Computed properties of ZrAuAl (P-6m2)

This crystal was derived from HfAuAl (P-6m2; itself a constructed crystal) by replacing Hf by Zr.

Method
The geometry is from r2SCAN (our DFT code, 500 eV cutoff) under symmetry constraints. Values from the hybrid HSE06 (our DFT code) follow a separate relaxation.

Computing times, on virtual CPUs of a shared AMD EPYC server
Method | k-points | One run
r2SCAN (our DFT code) | 10×10×12 | 32 s on 1 CPU
r2SCAN+rVV10 (our DFT code) | 10×10×12 | 18 s on 1 CPU
HSE06 (our DFT code) | 8×8×10 | 55 s on 2 CPUs
One run is the wall time to compute the 3-atom cell from scratch, at fixed geometry with those k-points, plus any analysis of its bands, orbitals and charges, which differs between methods.

The plasma energy is the unscreened one, from the bands' slopes on the Fermi surface, which was sampled on a fine grid of its own, and not on the k-mesh. It is not the plasmon's energy, which is shifted by transitions between bands. Among metals that have been measured, Drude fits to optical data mostly come within 10% of such values for simple and noble metals. They are up to about 40% lower for transition metals and their compounds, and lower still for strongly correlated ones. The mean over directions is a root mean square. Spin-orbit coupling can matter with Au: in tests on metals with 5d elements, it lowered the plasma energy by 5% typically and 17% at most. The product ρλ of resistivity and mean free path follows from the Fermi surface alone, which was sampled on a fine grid of its own, and not on the k-mesh. It assumes one mean free path λ for all electrons, and gives neither ρ nor λ by itself. The smaller it is, the less resistivity a thin film's or wire's surfaces add. As a guide to real films it is rough: among metals that have been measured, fits to resistivity against thickness match it for some, and are larger for most, at times tenfold. The mean over directions is a harmonic one, and can be far from the value in any one direction: here the values in the basal plane and along c differ by a factor of up to 1.6. Spin-orbit coupling can matter with Au: in tests on W and Pt, it raised ρλ by 10 to 25%. HSE06 tends to make a metal's bands too wide and its moments too large, so a GGA is often nearer to measurement.

Structure
{"space_group": "P-6m2 (No. 187)", "abc_angstrom": [4.424, 4.424, 3.268], "angles": [90, 90, 120], "sites": [["Al", "1f", 0.6667, 0.3333, 0.5], ["Zr", "1a", 0, 0, 0], ["Au", "1d", 0.3333, 0.6667, 0.5]]}

Properties
Formation energy (eV/atom): r2SCAN gives −0.688, HSE06 gives −0.680
Volume per atom (Å³): r2SCAN gives 18.47, HSE06 gives 18.41
Drude plasma energy (mean over directions), in eV: r2SCAN gives 4.27
Resistivity times mean free path, ρλ (mean over directions), in 10⁻¹⁶ Ω m²: r2SCAN gives 14.4

It has no band gap in r2SCAN, and the states at the Fermi level are mainly Zr d. It has none in HSE06 either. GAM in the program VASP disagrees on the formation energy, giving −0.383 eV/atom.

Stability
At 0 K, r2SCAN finds no imaginary vibration at the zone centre, though PBEsol in our DFT code finds an imaginary vibration in a supercell of 192 atoms, which may only come from too few k-points.